Relaxed point defects in CuGa2PO6 (C2/m)

Each is one defect in a periodic cell, named by the atoms that it adds and removes. Nearby atoms may have rearranged, and its site needn't be the most stable one. Unless it was free, the lattice is the bulk crystal's, which may come from another functional.

One Cu vacancy (Cu5Ga12O36P6, charge -1), loosely relaxed in r2SCAN:
59
Lattice="2.0214 8.6366 5.5878 -2.0214 8.6366 -5.5878 -9.7014 0 5.5302" pbc="T T T"
O -2.994 6.785 -2.778
O -2.991 10.491 -2.78
Cu -3.006 8.638 -2.68
Ga -2.764 5.952 -1.183
Ga -2.763 11.322 -1.185
O -3.253 4.176 -1.077
O -3.253 13.098 -1.08
O -1.005 6.101 -0.698
O -1.006 11.172 -0.694
O -0.002 1.613 -0.003
P -3.918 3.309 0.01
O -3.846 6.815 0.017
Cu -3.841 8.636 -0.009
O -3.85 10.458 0.011
P -0.001 12.091 0.003
P -3.914 13.969 0.007
O -6.763 6.237 0.594
O -6.764 11.038 0.598
O -2.908 2.405 0.69
O -2.905 14.873 0.685
Ga -1.098 2.486 1.087
O -4.61 4.196 1.068
O -0.702 4.316 1.055
Ga -5.03 5.989 1.127
Ga -5.028 11.285 1.126
O -0.706 12.957 1.06
O -4.607 13.078 1.063
Ga -1.097 14.787 1.089
O -4.854 6.77 2.766
Cu -4.85 8.637 2.766
O -4.846 10.504 2.764
Ga -8.603 2.486 4.443
Ga -4.672 5.989 4.406
Ga -4.67 11.285 4.404
Ga -8.601 14.788 4.444
O -5.093 4.196 4.468
O -8.993 4.317 4.472
O -8.997 12.958 4.476
O -5.09 13.077 4.463
O -6.795 2.402 4.845
O -6.792 14.869 4.84
O -2.936 6.237 4.934
O -2.936 11.037 4.937
P -5.785 3.306 5.524
P -9.7 5.183 5.528
O -5.851 6.816 5.52
Cu -5.861 8.638 5.54
O -5.854 10.46 5.514
P -5.782 13.966 5.521
O -9.698 15.66 5.535
O -8.694 6.103 6.224
O -8.695 11.173 6.228
O -6.448 4.176 6.61
O -6.447 13.098 6.607
Ga -6.937 5.953 6.716
Ga -6.937 11.323 6.714
Cu -6.695 8.637 8.21
O -6.709 6.784 8.311
O -6.707 10.49 8.309

One P vacancy (Cu6Ga12O36P5, charge -5), loosely relaxed in r2SCAN:
59
Lattice="2.0214 8.6366 5.5878 -2.0214 8.6366 -5.5878 -9.7014 0 5.5302" pbc="T T T"
O -3.059 10.652 -2.996
O -2.581 6.458 -2.692
Cu -2.412 8.646 -2.215
Ga -2.698 11.094 -1.281
O -3.596 4.197 -1.193
O -3.139 12.925 -1.039
O -0.878 11.093 -0.936
Ga -2.448 5.97 -0.773
O -1.817 7.76 -0.65
P -4.066 3.237 -0.128
O -4.146 6.663 -0.117
Cu -0.007 0.203 0.015
P -3.793 13.823 0.016
O -0.014 15.591 -0.017
O 0.006 2.075 0.051
Cu -3.659 8.467 0.126
O -3.587 10.358 0.153
O -2.989 2.305 0.443
O -1.58 4.801 0.526
O -6.58 10.849 0.494
O -2.798 14.767 0.685
O -6.912 6.026 0.779
O -0.843 12.804 0.894
Ga -1.317 3.044 0.966
O -4.771 3.975 1.057
Ga -5.091 5.802 1.11
Ga -4.894 11.143 1.123
O -4.486 12.962 1.102
Ga -1.003 14.63 1.26
O -4.765 6.585 2.739
Cu -4.853 8.481 2.763
O -4.943 10.385 2.779
Ga -8.65 14.654 4.281
O -4.911 3.982 4.373
Ga -4.569 5.804 4.387
Ga -4.841 11.173 4.423
O -5.258 12.985 4.515
Ga -8.42 3.036 4.605
O -8.799 12.817 4.61
O -2.802 6.073 4.905
O -3.095 10.895 4.876
O -6.703 2.321 4.973
O -6.897 14.821 4.969
O -8.204 4.786 5.082
Cu -6.054 8.469 5.415
O -5.629 6.649 5.522
O -6.034 10.354 5.5
P -9.688 11.941 5.495
P -5.606 3.223 5.552
P -5.935 13.831 5.622
O -7.899 7.753 6.223
Ga -7.258 5.964 6.292
O -8.826 11.015 6.347
O -6.051 4.167 6.64
O -6.637 12.924 6.639
Ga -7.045 11.085 6.848
Cu -7.293 8.635 7.782
O -6.969 6.455 8.203
O -6.755 10.646 8.578

One P vacancy (Cu6Ga12O36P5, charge -4, atomic moments summing to 1 μB), loosely relaxed in r2SCAN:
59
Lattice="2.0214 8.6366 5.5878 -2.0214 8.6366 -5.5878 -9.7014 0 5.5302" pbc="T T T"
O -3.046 10.643 -2.987
O -2.57 6.457 -2.678
Cu -2.441 8.649 -2.268
Ga -2.698 11.13 -1.279
O -3.629 4.21 -1.178
O -3.147 12.942 -1.036
O -0.889 11.073 -0.907
Ga -2.468 5.931 -0.785
O -1.885 7.789 -0.637
P -4.082 3.239 -0.111
O -4.123 6.671 -0.071
Cu -0.01 0.195 0.008
O 0.005 2.067 0.045
P -3.786 13.836 0.033
O -0.014 15.585 -0.017
O -3.59 10.336 0.14
Cu -3.577 8.44 0.152
O -2.996 2.316 0.453
O -1.565 4.795 0.491
O -6.557 10.857 0.48
O -6.91 6.049 0.725
O -2.785 14.771 0.7
O -0.83 12.796 0.913
Ga -1.316 3.036 0.958
O -4.779 3.98 1.078
Ga -5.113 5.797 1.122
Ga -4.879 11.156 1.126
O -4.469 12.963 1.118
Ga -0.99 14.623 1.267
O -4.773 6.611 2.743
Cu -4.852 8.483 2.76
O -4.933 10.359 2.777
Ga -8.673 14.641 4.269
O -4.9 3.992 4.36
Ga -4.554 5.804 4.387
Ga -4.848 11.173 4.423
O -5.271 12.975 4.49
Ga -8.414 3.029 4.612
O -8.815 12.807 4.602
O -2.804 6.089 4.935
O -3.111 10.894 4.898
O -6.912 14.813 4.935
O -6.692 2.335 4.972
O -8.206 4.782 5.11
Cu -6.144 8.443 5.39
P -5.587 3.231 5.543
O -5.642 6.659 5.501
O -6.046 10.329 5.496
P -9.687 11.932 5.504
P -5.939 13.839 5.59
O -7.827 7.783 6.197
Ga -7.236 5.921 6.307
O -8.808 11.006 6.341
O -6.015 4.183 6.635
O -6.615 12.939 6.632
Ga -7.033 11.119 6.848
Cu -7.285 8.641 7.827
O -7.03 6.444 8.191
O -6.758 10.636 8.569

One P vacancy (Cu6Ga12O36P5, charge -6, atomic moments summing to 0.6 μB), loosely relaxed in r2SCAN:
59
Lattice="2.0214 8.6366 5.5878 -2.0214 8.6366 -5.5878 -9.7014 0 5.5302" pbc="T T T"
O -3.103 10.665 -2.997
O -2.581 6.443 -2.683
Cu -2.43 8.633 -2.219
Ga -2.694 11.063 -1.284
O -0.866 11.102 -0.956
O -3.137 12.911 -1.017
Ga -2.444 5.982 -0.769
O -1.811 7.769 -0.643
P -4.078 3.227 -0.14
O -4.149 6.669 -0.114
Cu -0.003 0.216 0.032
P -3.798 13.817 0.023
O -0.019 15.585 -0.016
O 0.013 2.1 0.062
Cu -3.629 8.468 0.172
O -3.534 10.367 0.207
O -2.993 2.307 0.424
O -1.611 4.823 0.517
O -6.555 10.816 0.457
O -2.812 14.766 0.702
O -6.912 6.028 0.773
O -0.85 12.807 0.887
Ga -1.32 3.066 0.969
O -4.787 3.962 1.048
Ga -5.088 5.794 1.106
Ga -4.885 11.137 1.124
O -4.51 12.968 1.108
Ga -1.007 14.637 1.261
O -4.772 6.572 2.74
Cu -4.86 8.476 2.766
O -4.957 10.386 2.78
Ga -8.656 14.662 4.281
O -4.901 3.97 4.365
Ga -4.572 5.794 4.389
Ga -4.849 11.175 4.42
O -1.607 12.827 4.38
O -5.249 12.996 4.502
Ga -8.421 3.064 4.604
O -8.788 12.82 4.614
O -2.8 6.068 4.899
O -3.107 10.874 4.877
O -6.699 2.319 4.975
O -6.891 14.829 4.956
O -8.168 4.813 5.095
Cu -6.061 8.467 5.394
P -5.589 3.204 5.548
O -5.616 6.645 5.535
O -6.057 10.359 5.477
P -9.688 11.946 5.491
P -5.934 13.833 5.612
O -7.898 7.771 6.216
Ga -7.262 5.981 6.295
O -8.836 11.02 6.352
O -6.008 4.139 6.649
O -6.635 12.921 6.62
Ga -7.049 11.069 6.854
Cu -7.287 8.632 7.79
O -6.977 6.437 8.195
O -6.739 10.663 8.584

One interstitial Cu atom (Cu7Ga12O36P6, charge +1), loosely relaxed in r2SCAN:
61
Lattice="2.0214 8.6366 5.5878 -2.0214 8.6366 -5.5878 -9.7014 0 5.5302" pbc="T T T"
O -3.01 6.779 -2.772
Cu -2.999 8.639 -2.753
O -2.985 10.499 -2.783
Ga -2.697 11.268 -1.15
O -3.193 4.234 -1.057
Ga -2.701 6.005 -1.144
O -3.174 13.042 -1.067
O -0.924 6.179 -0.726
O -0.927 11.088 -0.7
Cu -9.019 8.644 -0.598
O -0.053 1.802 0.006
P -3.93 3.374 -0.017
Cu -11.642 8.638 -0.033
P -3.923 13.905 -0.037
O -0.041 15.472 0.032
O -3.776 6.832 0.08
Cu -3.79 8.637 0.062
O -3.795 10.443 0.055
O -2.949 2.411 0.65
O -6.736 6.27 0.604
O -6.741 11.015 0.616
O -2.95 14.876 0.63
O -0.704 4.4 1.04
O -4.595 4.237 1.076
O -0.721 12.878 1.054
O -4.592 13.044 1.056
Ga -1.206 2.632 1.17
Ga -4.991 6.027 1.166
Ga -4.989 11.255 1.158
Ga -1.216 14.648 1.178
O -4.945 6.77 2.822
O -4.93 10.515 2.815
Cu -4.928 8.643 2.856
Ga -8.576 2.621 4.423
O -5.33 4.11 4.445
Ga -4.737 5.9 4.411
Ga -4.737 11.378 4.408
O -5.326 13.17 4.439
Ga -8.581 14.649 4.435
O -8.885 4.413 4.523
O -8.89 12.856 4.544
O -2.965 6.085 4.828
O -2.975 11.185 4.86
O -6.843 2.129 5.044
O -6.844 15.141 5.043
P -5.827 3.216 5.598
P -9.655 5.275 5.555
O -5.773 6.796 5.621
Cu -5.776 8.637 5.591
O -5.8 10.477 5.592
P -9.664 11.999 5.579
P -5.823 14.062 5.594
O -8.664 6.165 6.3
O -8.674 11.118 6.335
O -6.546 4.085 6.64
O -6.531 13.188 6.643
Ga -6.909 5.923 6.747
Ga -6.908 11.352 6.744
O -6.626 6.752 8.363
Cu -6.519 8.632 8.381
O -6.601 10.513 8.353

One interstitial Ga atom (Cu6Ga13O36P6, charge +1), relaxed in r2SCAN:
61
Lattice="2.0214 8.6366 5.5878 -2.0214 8.6366 -5.5878 -9.7014 0 5.5302" pbc="T T T"
O -2.826 6.791 -2.811
Cu -2.967 8.679 -2.789
O -2.964 10.537 -2.825
Ga -2.766 11.314 -1.179
O -3.24 4.207 -1.127
Ga -2.781 5.973 -1.136
O -3.151 13.112 -1.109
O -0.974 6.214 -0.845
O -1.021 11.048 -0.686
O -3.941 10.47 -0.074
P -3.887 3.338 -0.018
O -3.907 6.845 -0.018
Cu -11.593 8.648 0.032
Cu -3.914 8.659 -0.044
P -0.011 11.964 -0.002
P -3.853 13.976 -0.041
O -2.834 2.434 0.615
O -2.829 14.927 0.603
O -6.785 6.199 0.659
O -6.782 11.149 0.726
O -0.694 4.487 0.963
Ga -1.101 2.691 1.12
O -4.518 4.231 1.069
Ga -5.01 11.325 1.138
O -0.715 12.822 1.077
O -4.477 13.095 1.056
Ga -1.132 14.6 1.141
Ga -5.034 5.998 1.164
Ga -10.256 7.604 2.285
O -4.86 6.792 2.794
Cu -4.82 8.655 2.771
O -4.775 10.515 2.751
Ga -8.497 2.642 4.365
O -8.967 4.427 4.391
Ga -4.635 6.032 4.438
Ga -4.632 11.276 4.398
Ga -8.519 14.624 4.385
O -5.107 4.253 4.529
O -9.058 12.871 4.467
O -5.072 13.065 4.484
O -6.762 14.868 4.825
O -6.763 2.423 4.9
O -2.871 6.228 4.884
O -2.901 11.056 4.942
P -9.659 5.322 5.432
O -5.807 10.463 5.527
P -5.771 13.941 5.533
O -9.625 1.819 5.555
P -5.79 3.374 5.592
Cu -5.766 8.655 5.598
O -5.715 6.848 5.663
O -9.461 15.458 5.761
O -8.662 6.262 6.09
O -8.682 11.069 6.198
O -6.546 4.23 6.63
O -6.525 13.095 6.582
Ga -6.948 6.024 6.721
Ga -6.932 11.293 6.691
Cu -6.779 8.646 8.339
O -6.715 10.505 8.324
O -6.884 6.786 8.387

One interstitial P atom (Cu6Ga12O36P7, charge +3), loosely relaxed in r2SCAN:
61
Lattice="2.0214 8.6366 5.5878 -2.0214 8.6366 -5.5878 -9.7014 0 5.5302" pbc="T T T"
O -2.674 6.799 -2.976
O -2.917 10.625 -2.812
Cu -2.994 8.766 -2.744
O -3.153 4.235 -1.205
Ga -2.666 5.969 -1.066
Ga -2.754 11.35 -1.126
O -0.912 6.305 -0.834
O -2.873 13.173 -0.709
O -1.057 10.987 -0.543
O -3.96 6.888 -0.205
Cu -3.996 8.698 -0.227
O -4.048 10.503 -0.158
P -3.823 3.374 -0.085
P -3.951 13.963 0.114
O -2.789 2.453 0.552
O -6.771 6.17 0.674
O -6.869 11.071 0.766
O -3.041 14.952 0.933
O -4.4 4.301 0.997
O -0.684 4.548 0.957
Ga -1.39 14.286 1.029
Ga -1.079 2.759 1.108
Ga -5.003 6.027 1.095
Ga -5.11 11.252 1.146
O -4.672 13.055 1.099
O -0.505 12.756 1.202
P -11.043 7.408 1.723
O -4.775 6.774 2.744
Cu -4.796 8.627 2.787
O -4.779 10.475 2.759
Ga -8.503 2.687 4.348
Ga -8.442 14.489 4.309
O -8.939 4.47 4.403
Ga -4.643 5.964 4.383
Ga -4.61 11.297 4.381
O -9.184 12.849 4.447
O -5.169 13.058 4.477
O -5.088 4.195 4.552
O -2.847 6.116 4.809
O -6.803 2.414 4.901
O -2.859 11.138 4.865
O -6.823 14.874 4.975
P -9.614 5.38 5.437
O -9.659 1.825 5.512
P -9.665 11.872 5.547
P -5.819 3.341 5.608
O -5.659 6.828 5.641
Cu -5.657 8.63 5.598
O -5.664 10.431 5.591
P -5.779 13.913 5.596
O -9.59 15.42 5.809
O -8.622 6.308 6.115
O -8.565 10.995 6.077
O -6.557 4.228 6.638
O -6.499 13.048 6.647
Ga -6.914 6.023 6.695
Ga -6.852 11.241 6.699
O -6.738 10.462 8.347
O -6.858 6.769 8.409
Cu -6.785 8.623 8.406
Cu -7.664 8.664 11.017

O in place of one Cu atom (Cu5Ga12O37P6, charge -1), loosely relaxed in r2SCAN:
60
Lattice="2.0214 8.6366 5.5878 -2.0214 8.6366 -5.5878 -9.7014 0 5.5302" pbc="T T T"
O -1.778 11.211 -3.009
O -2.905 10.1 -2.831
O -3.42 6.662 -2.722
O -3.331 12.896 -1.267
Ga -2.847 5.955 -1.206
Ga -2.686 11.149 -1.241
O -0.999 6.137 -1.049
O -3.287 4.161 -0.909
O -1.094 10.939 -0.319
O -0.178 1.786 -0.185
P -3.892 13.845 -0.201
O -3.974 10.376 -0.133
Cu -3.88 8.58 0.107
P -3.934 3.324 0.196
O -3.732 6.772 0.201
P -0.061 11.94 0.181
O -2.813 14.792 0.296
O -6.789 6.258 0.426
O -0.742 4.502 0.811
O -6.792 11.16 0.805
O -2.878 2.544 0.977
O -4.481 13.044 0.985
Ga -5.098 6.013 1.143
Ga -4.969 11.266 1.105
Ga -1.036 2.69 1.167
O -4.742 4.203 1.179
O -0.688 12.86 1.232
Ga -1.215 14.651 1.234
O -4.649 10.478 2.738
O -5.091 6.759 2.82
Cu -4.844 8.615 2.76
O -8.914 4.377 4.318
Ga -8.544 2.568 4.376
Ga -4.751 5.939 4.421
Ga -4.547 11.205 4.414
O -5.016 12.991 4.398
Ga -8.677 14.548 4.428
O -9.195 12.776 4.539
O -5.269 4.173 4.551
O -2.956 6.079 4.747
O -6.851 14.654 4.709
O -6.854 2.32 5.085
O -2.876 10.943 5.147
P -9.699 5.305 5.277
O -5.851 10.409 5.434
P -5.747 13.879 5.424
Cu -5.8 8.6 5.562
P -5.866 3.32 5.689
O -5.744 6.793 5.701
O -9.623 15.448 5.698
O -8.703 6.271 5.944
O -8.65 11.112 6.357
O -6.341 13.029 6.566
O -6.586 4.208 6.722
Ga -7.053 5.993 6.713
Ga -6.863 11.263 6.698
O -6.546 10.44 8.299
O -6.979 6.717 8.391
Cu -6.79 8.583 8.37
Cu -7.7 8.613 11.055

O in place of one Cu atom (Cu5Ga12O37P6, charge -3), loosely relaxed in r2SCAN:
60
Lattice="2.0214 8.6366 5.5878 -2.0214 8.6366 -5.5878 -9.7014 0 5.5302" pbc="T T T"
O -1.614 11.827 -3.061
O -3.024 6.781 -2.819
O -3.848 10.493 -2.652
Ga -2.571 11.272 -1.551
Ga -2.701 6.006 -1.26
O -3.484 4.31 -1.198
O -0.846 6.222 -1.033
O -3.213 13.038 -0.948
O -0.931 10.933 -0.483
P -3.904 3.325 -0.08
P -0.067 5.23 -0.147
O -0.201 15.395 -0.12
O -0.175 1.729 -0.008
P -3.98 13.884 0.028
O -3.644 6.83 0.119
Cu -3.649 8.661 0.146
O -3.522 10.459 0.104
P 0.003 11.91 0.161
O -2.817 2.432 0.402
O -6.658 6.143 0.425
O -6.635 10.978 0.442
O -1.103 4.461 0.629
O -3.05 14.872 0.741
Ga -4.874 11.184 1.021
O -4.549 4.157 1.079
Ga -4.92 5.949 1.076
O -0.734 12.872 1.107
O -4.712 13.03 1.098
Ga -1.268 14.65 1.203
Ga -1.047 2.649 1.464
Cu -4.899 8.576 2.721
O -4.947 10.442 2.73
O -4.958 6.704 2.756
O -5.308 4.127 4.377
Ga -4.771 5.894 4.391
Ga -4.742 11.231 4.358
O -5.335 12.988 4.384
Ga -8.635 14.527 4.439
Ga -8.604 2.503 4.524
O -8.892 4.329 4.464
O -8.867 12.725 4.654
O -3.028 6.113 4.904
O -3.013 11.08 4.912
O -6.855 2.291 5.081
O -6.905 14.809 5.082
Cu 1.86 8.575 5.445
O -5.957 6.723 5.53
Cu -5.922 8.545 5.544
O -5.889 10.371 5.525
P -5.752 3.229 5.555
P -5.784 13.883 5.553
O -8.78 6.041 6.259
O -8.672 11.122 6.546
O -6.242 4.125 6.711
Ga -7.027 5.797 6.736
O -6.254 13.001 6.731
Ga -6.869 11.246 6.814
O -6.703 6.63 8.344
Cu -6.674 8.518 8.375
O -6.549 10.396 8.405

O in place of one Cu atom (Cu5Ga12O37P6, charge -2, atomic moments summing to 0.9 μB), loosely relaxed in r2SCAN:
60
Lattice="2.0214 8.6366 5.5878 -2.0214 8.6366 -5.5878 -9.7014 0 5.5302" pbc="T T T"
O -1.744 11.617 -3.005
O -3.032 6.807 -2.806
O -3.602 10.36 -2.711
Ga -2.619 11.239 -1.371
Ga -2.691 6.024 -1.252
O -3.426 4.298 -1.167
O -0.844 6.212 -0.988
O -3.25 13.009 -0.983
O -0.971 10.96 -0.417
O -0.163 1.742 -0.082
P -3.916 3.343 -0.058
O -0.223 15.403 -0.141
P -3.987 13.882 0.012
O -3.622 6.816 0.147
O -3.63 10.446 0.075
Cu -3.667 8.639 0.156
P -0.011 11.948 0.196
O -6.654 6.169 0.393
O -2.846 2.432 0.474
O -6.662 10.976 0.469
O -1.037 4.424 0.666
O -3.038 14.856 0.701
O -4.543 4.178 1.097
Ga -4.94 5.97 1.076
Ga -4.924 11.208 1.063
O -0.744 12.9 1.147
O -4.712 13.041 1.093
Ga -1.266 14.683 1.211
Ga -1.098 2.611 1.312
Cu -4.905 8.582 2.725
O -4.911 10.446 2.741
O -4.972 6.716 2.751
O -5.302 4.131 4.396
O -8.878 4.337 4.448
Ga -4.771 5.902 4.374
Ga -4.728 11.249 4.363
O -5.334 13 4.365
Ga -8.634 14.539 4.445
Ga -8.573 2.515 4.457
O -8.95 12.738 4.626
O -3.023 6.105 4.877
O -3.003 11.087 4.932
O -6.857 2.287 5.081
O -6.915 14.805 5.095
P -9.74 5.219 5.388
Cu 1.854 8.579 5.401
O -5.935 6.747 5.515
Cu -5.911 8.568 5.517
O -5.9 10.389 5.489
P -5.774 13.891 5.543
P -5.769 3.235 5.567
O -8.757 6.002 6.286
O -8.665 11.164 6.545
O -6.284 4.133 6.714
Ga -6.984 5.846 6.729
O -6.217 13.002 6.728
Ga -6.858 11.259 6.788
O -6.685 6.642 8.351
Cu -6.65 8.524 8.354
O -6.522 10.396 8.364

O in place of one Ga atom (Cu6Ga11O37P6, charge -1), loosely relaxed in r2SCAN:
60
Lattice="2.0214 8.6366 5.5878 -2.0214 8.6366 -5.5878 -9.7014 0 5.5302" pbc="T T T"
Cu -2.053 8.623 -5.508
O -2.676 6.591 -2.865
Cu -2.914 8.422 -2.787
O -3.299 10.236 -2.72
O -3.307 10.885 -1.441
Ga -2.712 5.942 -1.173
O -3.155 4.16 -1.052
O -0.782 10.992 -0.962
O -4.524 10.338 -0.708
O -1.045 6.219 -0.457
Cu -4.173 8.58 -0.347
O -3.911 6.803 -0.075
O -0.061 15.454 -0.063
P -3.912 3.305 -0.021
P -3.844 14.117 0.029
O 0.004 1.806 0.174
P -0.045 5.273 0.191
O -2.928 2.349 0.659
O -6.719 6.217 0.68
O -6.82 11.08 0.657
Ga -5.004 11.292 0.899
O -0.672 12.76 0.912
O -4.517 13.011 0.933
O -2.943 14.909 1.032
O -4.564 4.189 1.062
Ga -1.163 14.5 1.076
O -0.764 4.389 1.231
Ga -4.976 5.984 1.177
Ga -1.218 2.628 1.276
O -4.712 10.542 2.574
Cu -4.747 8.674 2.69
O -4.718 6.8 2.793
Ga -4.669 11.331 4.254
O -1.082 4.978 4.446
Ga -8.512 14.608 4.425
Ga -8.607 2.635 4.459
O -5.043 4.28 4.536
Ga -4.597 6.085 4.492
O -8.72 12.811 4.521
O -5.089 13.123 4.467
O -9.088 4.411 4.625
O -6.818 2.532 4.853
O -2.934 11.095 4.851
O -6.774 14.915 4.995
O -2.998 6.457 5.28
O -5.956 6.879 5.445
P -9.636 11.859 5.388
Cu -5.856 8.692 5.463
O -5.777 10.503 5.458
P -5.781 3.398 5.564
P -5.742 13.962 5.593
O -8.64 11.03 6.268
O -8.718 6.141 6.428
O -6.455 4.262 6.642
Ga -6.914 11.29 6.693
O -6.362 13.056 6.67
Ga -6.921 6.04 6.752
O -6.575 6.807 8.368
Cu -6.647 8.67 8.372
O -6.69 10.534 8.374

O in place of one Ga atom (Cu6Ga11O37P6, charge -2, atomic moments summing to 0.9 μB), loosely relaxed in r2SCAN:
60
Lattice="2.0214 8.6366 5.5878 -2.0214 8.6366 -5.5878 -9.7014 0 5.5302" pbc="T T T"
O -2.483 10.224 -2.91
O -3.191 6.758 -2.79
Cu -3.101 8.58 -2.605
O -3.206 11.459 -2.572
Ga -2.728 5.895 -1.275
O -3.339 4.164 -1.101
O -0.898 6.123 -1.113
O -2.48 13.79 -0.551
O -4.668 10.065 -0.524
Cu -4.058 8.465 -0.192
O -0.112 1.9 -0.134
P -3.95 3.287 0.003
O -1.116 11.033 0.008
O -3.6 6.716 0.142
P -3.798 14.093 0.138
O -0.153 15.546 0.074
O -6.643 6.216 0.33
P -0.081 11.983 0.423
O -2.868 2.405 0.615
O -0.611 4.549 0.792
O -4.48 12.891 0.817
Ga -4.972 11.12 0.861
O -6.844 11.313 1.008
Ga -1.122 2.792 1.149
O -4.59 4.158 1.108
Ga -4.976 5.963 1.105
Ga -1.466 14.619 1.067
O -3.359 15.091 1.245
O -0.517 13.068 1.465
O -4.636 10.427 2.591
Cu -4.79 8.569 2.684
O -4.946 6.699 2.793
Ga -4.687 11.241 4.224
O -8.774 4.421 4.308
O -5.188 13.025 4.285
Ga -8.463 2.596 4.378
Ga -4.612 5.934 4.449
Ga -8.739 14.543 4.539
O -5.258 4.211 4.619
O -2.815 6.077 4.747
O -9.08 12.771 4.762
O -3.002 11.024 4.982
O -6.903 14.742 4.95
O -6.806 2.33 5.139
P -9.576 5.346 5.245
O -5.906 10.434 5.358
P -5.73 13.898 5.441
Cu -5.769 8.63 5.513
Cu 1.899 8.711 5.534
O -5.646 6.826 5.699
P -5.871 3.373 5.767
O -8.619 6.354 5.901
O -6.127 13.008 6.632
O -6.714 4.267 6.701
Ga -6.983 6.078 6.737
O -8.606 11.244 6.69
Ga -6.819 11.288 6.723
O -6.376 10.438 8.312
O -6.854 6.731 8.446
Cu -6.645 8.591 8.403

O in place of one P atom (Cu6Ga12O37P5, charge -1), loosely relaxed in r2SCAN:
60
Lattice="2.0214 8.6366 5.5878 -2.0214 8.6366 -5.5878 -9.7014 0 5.5302" pbc="T T T"
O -2.929 10.387 -2.759
Cu -2.77 8.522 -2.688
O -2.634 6.665 -2.634
Ga -2.848 11.248 -1.141
O -3.365 13.03 -1.053
O -2.823 4.324 -0.887
Ga -2.13 6.099 -0.858
O -0.404 6.842 -0.69
O -1.129 11.051 -0.495
O -0.141 1.685 -0.085
P -3.774 3.428 -0.083
O -4.102 10.396 -0.098
Cu -3.828 8.597 0.03
O -3.577 6.806 0.139
P -3.931 13.875 0.115
O -6.726 6.211 0.302
O -2.971 2.394 0.724
O -2.817 14.728 0.738
O -4.653 4.222 0.906
O -6.939 11.22 0.862
Ga -4.994 6.028 1.029
Ga -1.188 2.501 1.174
O -0.704 4.31 1.167
Ga -5.136 11.225 1.169
O -0.466 12.816 1.151
O -4.478 12.945 1.214
Ga -1.018 14.578 1.305
O -4.881 6.664 2.756
Cu -4.86 8.524 2.771
O -4.828 10.383 2.765
Ga -8.717 14.599 4.139
O -9.244 12.83 4.306
O -5.199 12.96 4.297
Ga -8.617 2.563 4.388
Ga -4.516 11.246 4.352
O -5.129 4.158 4.501
Ga -4.793 5.977 4.477
O -2.687 11.294 4.552
O -9.035 4.343 4.733
O -6.907 14.725 4.683
O -6.874 2.413 4.987
O -3.037 6.142 5.176
O -6.191 6.831 5.332
P -5.798 13.907 5.352
Cu 1.946 8.521 5.52
Cu -5.883 8.618 5.47
P -9.693 11.963 5.493
O -9.699 15.36 5.509
P -5.909 3.42 5.623
O -5.544 10.415 5.63
O -8.535 11.075 5.951
O -9.333 6.926 6.082
O -9.066 4.238 6.237
Ga -7.631 6.083 6.356
O -6.594 4.442 6.527
O -6.369 13.081 6.533
Ga -6.826 11.286 6.627
O -7.164 6.745 8.121
Cu -6.989 8.609 8.204
O -6.772 10.493 8.284

O in place of one P atom (Cu6Ga12O37P5, charge -3), loosely relaxed in r2SCAN:
60
Lattice="2.0214 8.6366 5.5878 -2.0214 8.6366 -5.5878 -9.7014 0 5.5302" pbc="T T T"
O -2.69 6.495 -2.858
Cu -2.926 8.302 -2.818
O -3.219 10.043 -2.791
Ga -2.794 11.517 -1.594
Ga -2.551 6.081 -1.082
O -3.03 4.289 -0.994
O -1.049 11.149 -0.892
O -3.385 13.195 -0.821
O -0.905 6.729 -0.631
Cu -3.858 8.743 -0.166
O -3.811 10.582 -0.171
O -0.101 15.475 -0.166
O -3.929 6.89 -0.106
P -3.786 3.375 -0.016
P -4.037 13.996 0.272
O -2.81 2.419 0.633
O -6.776 6.135 0.634
O -0.545 6.084 0.674
O -6.731 11.047 0.723
O -0.663 12.82 0.925
O -2.978 14.894 0.942
O -4.527 4.219 1.047
Ga -4.988 6.01 1.093
Ga -4.925 11.248 1.093
Ga -1.136 14.593 1.058
Ga -1.029 2.512 1.305
O -4.656 13.065 1.343
O -0.542 3.84 2.397
O -4.694 6.701 2.765
Cu -4.734 8.568 2.766
O -4.737 10.433 2.753
Ga -8.587 14.723 4.145
O -8.961 12.902 4.339
Ga -8.455 2.777 4.371
Ga -4.612 11.225 4.402
O -4.976 4.1 4.465
O -8.442 4.557 4.46
Ga -4.76 5.944 4.464
O -5.137 12.997 4.482
O -6.684 2.274 4.844
O -2.808 11.179 4.807
O -6.84 14.802 4.905
O -6.266 6.699 5.171
O -3.131 6.278 5.31
P -9.7 11.991 5.332
Cu -6.034 8.502 5.438
O -9.658 1.881 5.466
P -5.733 3.256 5.538
O -5.749 10.338 5.548
P -5.816 13.889 5.547
Ga -7.658 5.552 5.774
O -8.674 11.047 5.992
O -6.47 4.201 6.496
O -8.987 6.594 6.579
O -6.474 13 6.616
Ga -6.958 11.218 6.651
O -6.594 6.887 8.155
Cu -6.718 8.677 8.293
O -6.767 10.561 8.332
Cu -7.703 8.679 10.964
